Relaxed crystal structures

Hf2OsIrP2 (P-62m), no spin, relaxed in r2SCAN:
{"group": "P-62m", "cell": {"a": 6.338, "c": 7.816}, "sites": [["Hf", "6i", 0.5854, 0, 0.2448], ["Os", "3f", 0.2518, 0, 0], ["Ir", "3g", 0.2529, 0, 0.5], ["P", "2c", "1/3", "2/3", 0], ["P", "2d", "1/3", "2/3", 0.5], ["P", "2e", 0, 0, 0.2435]]}

ThOs3P2 (P6/mmm), relaxed in r2SCAN:
{"group": "P6/mmm", "cell": {"a": 5.587, "c": 3.591}, "sites": [["Th", "1a", 0, 0, 0], ["P", "2c", "1/3", "2/3", 0], ["Os", "3g", 0.5, 0, 0.5]]}

HfVOs2P2 (P-62m), relaxed in r2SCAN:
{"group": "P-62m", "cell": {"a": 6.263, "c": 7.541}, "sites": [["Hf", "3f", 0.5785, 0, 0], ["V", "3g", 0.5903, 0, 0.5], ["Os", "6i", 0.2521, 0, 0.2574], ["P", "4h", "1/3", "2/3", 0.2617], ["P", "1a", 0, 0, 0], ["P", "1b", 0, 0, 0.5]]}

HfTiOs2P2 (P-62m), relaxed in r2SCAN:
{"group": "P-62m", "cell": {"a": 6.311, "c": 7.529}, "sites": [["Hf", "3f", 0.5841, 0, 0], ["Ti", "3g", 0.5817, 0, 0.5], ["Os", "6i", 0.2507, 0, 0.2582], ["P", "4h", "1/3", "2/3", 0.2578], ["P", "1a", 0, 0, 0], ["P", "1b", 0, 0, 0.5]]}
